Orthorhombic Ag2In4BiSbS4 from first principles

Ag2In4BiSbS4 was derived from AgIn2SbTe2 (I-4m2; itself a constructed crystal) by replacing 50% of the Sb by Bi in an ordered pattern, then replacing Te by S.

Method
The geometry is from r2SCAN (500 eV cutoff) under symmetry constraints. Values from PBEsol and the machine-learned potential PET-MAD-S 1.6+D3(BJ) follow a separate relaxation.

Computing times, on virtual CPUs of a shared AMD EPYC server
Method | k-points | One run
r2SCAN | 4×4×4 | 1.9 min on 1 CPU
PBEsol | 4×4×4 | 60 s on 1 CPU
HSE06 | 3×3×3 | 2.1 min on 2 CPUs
PBE0 | 3×3×3 | 1.9 min on 2 CPUs
PET-MAD-S 1.6+D3(BJ) | n/a | under 1 s on 1 CPU
One run is the wall time to compute the 12-atom cell from scratch, at fixed geometry with those k-points, plus any analysis of its bands, orbitals and charges, which differs between methods. Semilocal runs correct the energies, forces and stresses of HSE06 and PBE0 for a coarse k-mesh, and a single run's time leaves them out.

The formation energy's elemental references include the S8 molecule.

Structure
The crystal is orthorhombic (C222). Its primitive cell in extended XYZ format, in Å:
12
Lattice="4.3574 4.3574 0 4.358 -4.358 0 2.1787 2.1787 -8.9713" pbc="T T T"
Ag 0.005 -0.005 0
Ag 4.353 0.005 0
In 6.508 -2.178 -2.716
In 6.565 2.177 -2.716
In 4.359 -0.029 -6.255
In 8.714 0.028 -6.255
Bi 4.358 2.179 -4.486
Sb 4.358 -2.179 -4.486
S 6.536 4.357 -7.602
S 6.537 0 -7.609
S 2.179 0 -1.37
S 6.537 0 -1.362

Ag has 4 S at 2.57 Å.

Properties
Property | r2SCAN | PBEsol | PET-MAD-S 1.6+D3(BJ)
Formation energy (eV/atom) | −0.356 | −0.208 | −0.365
Volume per atom (Å³) | 28.39 | 27.64 | 27.76
Bulk modulus (GPa) | n/a | 52 | 51
Shear modulus (GPa) | n/a | 14 | 12
Debye temperature from elasticity (K) | n/a | 177 | 159

It has no band gap in r2SCAN. It has none in HSE06 either. PBE0 typically makes a semiconductor's gap 0.5 eV too wide. The hybrid PBE0 in a DFT program disagrees on the band gap, giving 0.56 eV.

Stability
At 0 K, PBEsol finds no imaginary vibration at the zone centre.